Relaxed structures: amorphous Si57Al24La19 oxynitride with 6% N

A learned potential made each cell by melting and quenching, and DFT then relaxed it at 0 K.

A cell of the glass, with its volume free (Al9La7N4O60Si21), relaxed in r2SCAN+rVV10:
101
Lattice="11.1525 0 0 0 11.1525 0 0 0 11.1525" pbc="T T T"
Al 10.357 1.076 0.003
O 1.946 1.355 0.229
O 10.253 2.767 0.484
Si 3.514 1.565 0.582
O 6.812 5.059 0.714
Si 5.257 4.178 0.823
O 9.249 4.977 1.044
O 1.329 7.525 0.994
Si 2.489 8.648 1.08
O 3.881 2.995 1.258
N 7.806 10.158 1.534
O 4.057 0.414 1.64
O 10.812 0.638 1.667
O 4.413 5.34 1.664
O 1.743 9.954 1.818
O 6.187 3.207 1.923
Al 7.783 4.145 1.929
La 10.803 6.701 2.097
O 3.628 7.95 2.055
Al 10.476 2.641 2.313
O 10.433 9.2 2.332
Si 0.321 10.428 2.406
La 6.849 0.969 2.511
O 0.164 4.339 2.536
Si 4.562 6.735 2.484
O 6.128 7.195 2.478
O 8.706 2.743 2.609
Al 8.731 9.272 2.783
O 8.574 7.545 3.155
Si 3.721 0.45 3.265
O 7.711 5.107 3.412
Si 7.265 6.658 3.498
O 2.393 1.316 3.639
O 4.924 1.339 3.845
La 4.279 3.657 3.917
O 3.715 10.114 3.861
O 4.307 6.194 4
O 0.427 10.87 3.968
N 11.135 2.419 4.052
Si 0.639 4.006 4.095
O 8.392 10.021 4.326
O 2.176 4.158 4.441
Si 0.971 1.156 4.497
O 7.435 1.233 4.722
O 6.763 6.908 5.04
O 1.924 8.549 5.05
La 8.6 3.273 5.143
O 10.823 4.913 5.066
Si 3.357 9.304 5.22
O 10.375 8.248 5.255
Si 8.362 0.092 5.389
Al 5.011 6.762 5.513
O 6.216 3.726 5.551
O 4.558 8.394 5.684
O 9.631 0.981 5.89
Si 0.608 8.407 6.039
O 1.33 1.099 6.088
La 8.342 8.162 6.295
O 3.203 10.429 6.414
O 4.664 5.514 6.631
Al 10.946 5.499 6.734
O 7.948 10.508 6.793
O 0.629 9.846 6.937
Si 5.633 4.266 6.985
Si 1.793 10.993 7.004
O 9.175 5.534 7.069
N 0.702 7.048 7.055
O 8.667 2.987 7.576
O 4.814 3.094 7.752
O 0.402 4.291 7.855
O 6.845 4.839 7.929
O 6.356 8.425 7.96
Si 8.418 4.511 8.145
La 9.227 0.84 8.156
O 2.741 8.334 8.287
O 2.237 0.309 8.485
Si 1.525 7.329 8.514
O 8.907 8.207 8.781
La 4.222 9.702 9.009
O 2.095 5.915 9.134
Si 1.301 4.513 9.162
Al 4.2 3.018 9.348
O 2.321 3.185 9.301
Si 7.269 8.351 9.251
O 0.373 7.998 9.517
O 11.1 1.222 9.581
Al 1.685 1.482 9.66
N 8.842 4.665 9.762
Si 10.04 8.227 10.03
O 7.215 9.853 9.969
O 4.207 1.438 10.227
O 6.964 7.189 10.274
O 5.007 4.095 10.394
O 0.363 4.612 10.506
O 9.798 9.75 10.632
O 8.64 0.773 10.751
Si 9.994 4.225 10.897
Al 8.016 5.96 10.907
O 3.251 9.203 10.932
O 9.502 7.174 11.136
Si 8.285 10.352 11.132

A cell of the glass, with its volume free (Al9La7N4O60Si21), relaxed in r2SCAN+rVV10:
101
Lattice="11.2326 0 0 0 11.2326 0 0 0 11.2326" pbc="T T T"
O 9.741 4.382 0.072
La 3.646 6.143 0.211
Si 0.948 2.243 0.268
Al 9.092 2.864 0.435
O 10.081 8.103 0.372
Al 11.223 5.11 0.523
O 2.052 1.141 0.654
O 10.565 1.666 0.653
O 6.384 6.517 0.673
Si 10.411 0.038 0.974
N 1.019 3.685 1.168
O 3.699 3.933 1.233
O 4.013 7.987 1.291
Si 7.391 10.504 1.412
O 4.287 10.625 1.368
O 8.944 10.888 1.445
La 4.247 1.539 1.569
Si 6.944 7.383 1.897
Si 10.018 7.488 1.854
O 8.201 2.952 1.993
O 10.848 6.105 1.983
Si 2.361 3.987 2.139
O 8.499 6.839 2.102
O 7.129 9.043 2.09
O 6.775 0.544 2.268
O 0.089 11.02 2.254
O 2.143 9.429 2.366
Al 3.958 9.264 2.485
Si 7.28 1.987 2.909
O 2.206 5.435 2.889
O 10.263 8.512 3.048
Si 1.373 10.579 3.142
O 5.825 2.619 3.287
O 6.255 7.077 3.302
O 2.353 0.612 3.35
O 2.749 2.992 3.387
La 9.017 5.1 3.799
O 8.164 1.842 4.247
N 4.661 9.391 4.18
Si 2.056 1.868 4.369
O 4.378 5.112 4.352
Si 2.833 5.737 4.364
Al 10.396 9.508 4.448
O 2.927 7.324 4.487
O 0.747 10.236 4.602
O 9.023 10.606 4.648
O 0.522 2.215 4.688
Al 5.47 3.641 4.683
O 6.884 4.768 4.666
Al 5.798 6.164 4.659
La 6.837 9.178 5.043
O 8.559 7.034 5.051
Si 3.884 8.402 5.314
Si 8.636 0.782 5.393
O 2.008 5.102 5.599
O 2.868 1.579 5.675
O 10.777 5.96 5.716
O 5.244 7.351 5.814
O 10.487 8.629 5.971
Si 9.763 7.196 6.141
O 7.287 0.343 6.212
O 5.065 3.152 6.216
O 9.654 1.514 6.327
Al 11.227 2.226 6.385
Si 0.759 5.248 6.65
N 3.247 8.871 6.774
Al 3.971 2.041 6.924
O 0.177 3.824 7.022
La 1.305 9.903 7.233
O 4.925 0.622 7.267
O 7.227 8.566 7.35
O 0.784 1.136 7.485
Si 6.467 0.788 7.573
O 9.348 7.002 7.674
O 1.15 6.213 7.899
O 6.887 2.221 8.256
O 3.009 2.402 8.333
La 4.87 7.981 8.327
Si 8.231 7.923 8.452
O 6.839 10.936 8.725
Si 1.751 1.508 8.761
O 2.107 11.208 9.2
Si 1.269 7.043 9.34
N 0.446 8.507 9.315
O 7.443 6.91 9.402
O 9.011 9.038 9.372
O 4.966 6.045 9.629
O 2.8 7.582 9.642
O 4.652 9.954 9.822
O 0.89 2.35 9.889
Si 6.84 2.444 9.879
Si 5.892 10.942 10.039
Si 10.383 8.973 10.233
O 6.631 3.97 10.336
Al 6.55 5.725 10.281
O 5.629 1.339 10.437
O 8.175 1.896 10.592
O 0.984 6.036 10.616
O 10.821 10.452 10.88
La 2.581 9.839 10.991
O 6.86 10.352 11.178

A cell of the glass, with its volume free (Al9La7N4O60Si21), relaxed in r2SCAN+rVV10:
101
Lattice="11.0737 0 0 0 11.0737 0 0 0 11.0737" pbc="T T T"
La 9.162 0.97 0.148
O 9.41 3.942 0.135
N 3.11 9.884 0.198
Si 1.242 2.455 0.27
Si 5.632 1.406 0.391
La 8.16 5.859 0.527
O 10.233 9.653 0.471
N 3.664 7.205 0.739
La 1.272 7.558 0.895
O 0.094 1.671 1.109
O 4.935 2.678 1.064
O 2.184 3.336 1.215
O 9.593 7.314 1.439
O 5.663 0.236 1.591
O 8.045 10.093 1.65
Al 3.522 2.505 2.022
Al 9.362 8.949 1.969
Al 4.758 6.697 2.108
Al 3.002 10.339 2.136
O 2.657 0.98 2.248
O 6.527 6.03 2.302
Si 6.965 10.936 2.478
O 5.352 8.241 2.626
O 1.561 9.348 2.556
O 1.246 6.502 2.689
O 7.807 1.242 2.816
O 0.07 4.004 3.206
O 8.744 5.316 3.381
O 4.15 5.621 3.405
O 10.183 9.544 3.393
La 0.564 1.653 3.524
O 6.548 3.516 3.521
Si 7.443 6.278 3.633
O 3.994 2.959 3.678
O 3.858 10.057 3.691
Si 5.208 9.183 3.869
Si 0.639 9.462 3.904
O 6.51 10.243 3.865
Si 7.55 2.383 3.968
Si 9.842 4.329 4.047
O 7.859 7.742 4.033
Al 5.134 4.36 4.154
O 9.093 2.876 4.267
La 1.818 5.439 4.344
O 1.055 10.766 4.745
O 1.815 2.97 4.957
O 6.558 5.556 4.964
O 0.813 8.144 4.964
Si 3.369 2.634 5.21
O 6.962 1.732 5.307
O 5.232 8.582 5.37
O 10.381 4.904 5.476
O 3.741 1.233 5.798
O 4.214 3.955 5.861
La 7.59 8.964 6.072
La 3.809 10.23 6.443
Si 7.124 5.529 6.508
Si 0.484 8.335 6.54
O 8.349 6.571 6.603
O 8.608 0.259 6.735
Si 7.105 0.904 6.679
O 6.057 10.791 6.752
O 10.44 9.409 6.865
O 8.075 4.193 6.997
Al 9.683 5.443 6.956
O 2.956 6.003 7.232
O 10.981 6.886 7.17
O 1.91 8.409 7.354
O 5.909 5.635 7.502
Al 3.548 4.338 7.612
Al 10.079 10.967 7.646
O 2.504 2.986 7.775
O 0.297 0.971 7.878
O 6.888 1.966 7.886
O 6.851 8.463 8.126
Si 2.651 7.194 8.27
Al 1.819 1.548 8.402
Si 7.759 3.2 8.356
O 2.897 0.035 8.576
N 10.126 5.225 8.795
Si 11.044 6.613 8.83
O 9.217 2.732 8.927
O 4.374 4.59 9.135
Si 5.81 5.285 9.151
O 3.681 8.032 9.158
O 9.463 10.43 9.249
O 1.512 6.569 9.315
O 6.993 4.129 9.402
O 10.533 7.934 9.584
Si 6.655 8.112 9.664
Si 10.134 3.839 9.792
O 0.547 3.244 10.063
N 6.355 6.514 10.095
Si 3.235 0.133 10.186
Si 9.558 9.1 10.173
O 4.673 0.849 10.285
O 2.058 1.364 10.361
O 8.13 8.393 10.414
O 5.584 9.033 10.495
Si 4.073 8.463 10.794
O 7.124 1.617 10.938

A cell of the glass, with its volume free (Al8La7N3O60Si21), relaxed in r2SCAN+rVV10:
99
Lattice="11.3121 0 0 0 11.3121 0 0 0 11.3121" pbc="T T T"
Si 8.415 5.432 0.018
Al 9.077 0.786 0.415
O 5.301 2.754 0.37
O 8.733 10.346 0.433
Si 5.916 4.237 0.492
Si 9.583 9.08 1.042
N 9.2 5.399 1.455
O 3.093 6.952 1.48
O 0.561 6.02 1.604
O 10.933 9.657 1.635
O 6.042 4.887 1.919
O 9.415 1.444 1.961
O 8.466 8.511 2.204
O 11.093 3.556 2.257
Si 10.596 5.102 2.291
Si 1.811 6.645 2.496
O 6.31 10.243 2.451
Si 10.507 2.149 2.897
Al 0.737 9.709 2.908
O 2.277 10.663 2.927
O 1.565 8.146 3.046
Si 7.356 9.138 3.19
O 0.489 1.311 3.314
La 3.876 9.093 3.43
La 7.617 5.612 3.455
O 2.112 5.685 3.719
O 6.261 7.976 3.669
O 10.385 5.571 3.831
Al 1.985 0.761 3.973
Al 6.495 11.247 4.065
O 9.659 2.592 4.244
O 7.146 1.471 4.257
O 11.214 9.948 4.388
O 3.053 2.017 4.464
O 7.729 10.024 4.467
O 4.932 10.799 4.705
Si 8.166 2.517 4.896
O 7.536 3.967 4.915
La 0.716 5.271 5.402
O 8.034 7.226 5.39
Al 6.307 7.71 5.461
O 5.638 6.119 5.553
O 3.865 8.375 5.647
O 1.932 11.136 5.584
O 3.83 4.212 5.67
Si 0.343 10.673 5.73
O 10.869 0.789 5.902
Si 3.283 2.687 5.89
O 1.56 7.358 6.379
O 8.523 2.031 6.503
Si 4.75 5.242 6.539
O 1.759 3.047 6.562
O 10.419 6.849 6.588
Si 8.81 6.83 6.753
O 6.134 8.779 6.83
La 4.204 10.728 6.829
Si 3.075 7.682 6.91
Si 10.044 1.624 6.957
N 4.218 1.84 7.029
O 0.054 9.753 6.993
Al 0.174 8.073 7.213
O 10.674 3.144 7.32
O 8.372 5.383 7.255
O 5.642 4.209 7.529
N 3.697 6.206 7.508
O 8.457 7.978 7.872
Si 0.912 3.221 7.958
O 2.929 8.933 8.038
Si 4.756 2.929 8.192
Si 6.94 8.457 8.208
O 10.056 0.85 8.37
La 8.051 3.744 8.51
O 1.149 4.748 8.486
Al 2.873 5.236 8.868
O 6.212 7.127 8.906
O 0.541 7.974 8.918
O 0.981 2.054 9.046
O 3.557 3.647 8.984
O 6.803 9.737 9.121
O 5.954 2.315 9.166
Al 1.673 9.264 9.359
Si 11.306 0.79 9.488
O 0.951 10.821 9.471
O 9.313 5.268 9.971
O 2.627 6.221 10.301
Si 5.916 6.678 10.42
La 11.264 6.429 10.475
O 5.003 0.312 10.681
Si 5.91 1.623 10.686
O 5.212 5.24 10.657
O 10.51 1.115 10.823
O 2.381 8.738 10.894
O 7.437 1.172 11.059
O 7.418 4.115 11.067
O 4.846 7.775 11.059
O 7.319 6.712 11.236
Si 3.217 7.415 11.225
O 9.855 7.935 11.284
La 6.411 10.015 11.273

A cell of the glass, with its volume free (Al9La7N4O60Si21), relaxed in r2SCAN+rVV10:
101
Lattice="11.1258 0 0 0 11.1258 0 0 0 11.1258" pbc="T T T"
La 9.961 1.028 0.027
O 8.159 5.235 0.003
O 6.27 3.221 0.122
O 2.973 2.033 0.323
Si 10.557 8.842 0.448
Si 2.026 0.698 0.509
N 3.122 4.835 0.473
Si 7.606 3.776 0.829
Si 9.293 6.193 0.846
O 6.95 8.33 0.755
Si 6.238 9.785 0.841
O 3.218 7.718 0.855
O 2.683 10.378 0.895
O 8.856 2.852 0.967
O 9.776 10.078 1.008
O 10.643 5.397 1.109
Al 0.873 6.485 1.117
O 0.889 1.072 1.633
O 0.292 8.069 1.627
O 6.968 10.98 1.611
Si 3.329 9.115 1.707
O 4.901 9.459 1.724
Si 2.825 4.768 2.141
O 7.042 4.311 2.266
O 8.653 6.612 2.28
Al 7.234 7.654 2.333
O 1.922 6.08 2.514
O 1.895 3.557 2.702
O 4.249 4.612 2.89
O 6.001 6.511 3.036
Si 5.788 4.907 3.119
O 2.821 8.951 3.25
Al 1.123 0.992 3.348
Al 6.989 10.672 3.318
O 2.868 0.502 3.474
O 7.225 8.933 3.501
O 8.045 0.7 4.04
O 10.931 4.866 4.032
Si 1.023 3.813 4.065
O 5.421 10.861 4.174
La 0.319 7.299 4.319
O 0.593 10.799 4.347
O 0.569 2.296 4.406
Si 4.13 0.619 4.493
O 6.148 4.082 4.508
Al 2.157 10.033 4.54
La 8.651 4.852 4.58
O 4.36 2.192 4.735
La 5.495 8.002 4.997
O 2.037 4.348 5.223
Si 8.042 1.368 5.476
Si 5.524 2.974 5.532
O 9.028 2.643 5.596
O 7.055 6.264 5.608
O 9.614 6.836 5.577
O 1.632 8.762 5.616
O 3.36 10.953 5.761
O 6.583 1.847 5.976
O 7.412 8.763 6.359
O 8.617 0.205 6.537
La 10.934 1.361 6.62
Al 8.191 7.161 6.577
Si 1.629 4.953 6.691
N 1.2 6.547 6.657
N 3.971 7.888 6.706
Si 2.301 7.869 6.843
O 5.037 3.685 6.866
O 0.478 3.908 7.308
Si 8.149 9.906 7.273
Al 2.893 0.341 7.443
O 2.995 2.068 7.396
O 1.176 11.043 7.622
O 2.876 4.75 7.672
Si 3.761 3.422 7.834
O 9.431 9.168 7.862
O 6.79 10.315 8.136
O 8.408 6.485 8.2
O 1.806 8.496 8.305
La 10.805 7.351 8.651
La 4.721 8.616 8.767
O 3.35 10.509 8.833
O 10.517 2.177 8.86
Si 0.101 3.609 8.922
O 7.094 3.947 8.94
O 6.009 1.52 9.159
Al 8.377 5.069 9.207
Al 1.505 10.121 9.172
O 10.153 4.791 9.291
Si 6.794 0.153 9.474
N 4.261 3.428 9.456
Si 5.931 3.069 9.656
O 4.156 6.685 9.747
O 1.479 3.572 9.817
O 8.289 0.358 9.879
O 0.27 9.154 10.194
O 1.214 0.425 10.278
O 5.875 10.313 10.459
Si 2.95 3.436 10.582
O 1.463 6.568 10.568
Si 3.078 6.47 10.868
O 9.618 7.5 11.014

A cell of the glass, with its volume free (Al9La7N4O60Si21), relaxed in r2SCAN+rVV10:
101
Lattice="11.184 0 0 0 11.184 0 0 0 11.184" pbc="T T T"
O 5.845 7.015 0.125
O 1.897 8.313 0.313
O 9.575 0.86 0.419
Al 9.973 10.303 0.351
O 7.105 2.696 0.81
O 4.438 1.562 0.916
Al 1.84 10.048 0.852
O 2.373 3.291 1.035
O 4.916 4.247 0.951
O 7.964 7.379 1.161
Si 3.941 3.063 1.385
Al 6.734 4.326 1.383
O 7.143 10.942 1.415
Al 9.542 8.016 1.863
Al 6.245 7.312 2.042
O 4.575 7.823 2.079
O 9.694 9.869 2.097
O 3.092 9.8 2.182
O 0.881 10.933 2.202
La 8.435 1.64 2.415
O 6.273 5.647 2.547
O 11.168 5.7 2.521
O 10.643 2.966 2.639
O 0.103 8.294 2.571
La 1.348 2.018 2.815
O 8.207 4.227 2.786
O 3.889 2.881 3.04
O 2.332 7.146 2.997
Si 3.377 8.414 3.007
La 5.514 10.469 2.99
Al 9.957 4.516 3.111
O 6.114 1.486 3.249
Si 11.139 9.997 3.195
Si 0.732 6.911 3.271
O 6.782 8.388 3.415
O 9.149 7.437 3.504
Si 5.174 2.491 4.049
Al 7.031 4.954 4.009
O 10.426 0.04 4.143
O 3.955 8.971 4.43
O 1.088 9.481 4.424
Si 7.872 7.69 4.46
O 8.614 1.902 4.647
O 5.913 3.776 4.597
O 9.899 4.82 4.81
O 7.323 6.293 5.033
N 0.566 6.852 4.987
O 4.387 1.572 5.163
Si 9.708 0.992 5.305
O 6.379 10.519 5.255
O 2.063 2.763 5.559
Si 0.973 8.396 5.636
Si 10.749 5.694 5.823
N 8.281 8.663 5.853
O 10.871 1.886 6.017
Si 7.624 10.213 6.221
Si 3.331 2.002 6.339
O 8.949 0.018 6.393
O 10.943 8.997 6.515
La 4.321 9.983 6.528
Si 0.754 2.961 6.586
O 0.378 4.549 6.708
O 2.244 8.255 6.677
O 2.858 0.56 6.885
O 9.889 6.609 6.885
Si 9.576 8.207 6.89
O 4.109 2.969 7.365
O 7.06 10.366 7.75
O 1.244 2.508 8.037
Si 2.419 8.201 8.37
O 9.359 8.841 8.379
O 3.126 9.651 8.54
Al 8.339 11.003 8.808
La 1.346 0.164 8.954
O 9.923 0.599 8.982
Si 4.511 3.079 8.955
O 3.301 7.021 8.958
O 0.912 8.235 9.033
O 6.067 3.313 9.231
O 4.079 1.537 9.473
O 3.526 4.152 9.673
O 7.994 7.15 9.657
O 7.355 0.965 9.935
La 1.235 3.978 9.942
Si 8.974 8.413 9.91
O 9.156 2.983 9.968
Si 10.031 1.665 10.257
Al 7.403 2.866 10.265
N 8.291 9.892 10.421
O 0.419 1.949 10.479
Si 0.643 7.723 10.608
O 0.975 6.13 10.657
O 5.397 10.668 10.75
Si 4.213 0.611 10.798
O 0.413 10.356 10.894
Si 7.362 6.562 11.005
Si 7.011 10.909 11.008
O 2.782 11.109 10.968
O 7.536 4.987 11.118
La 3.62 6.381 11.13
N 10.201 8.13 11.091
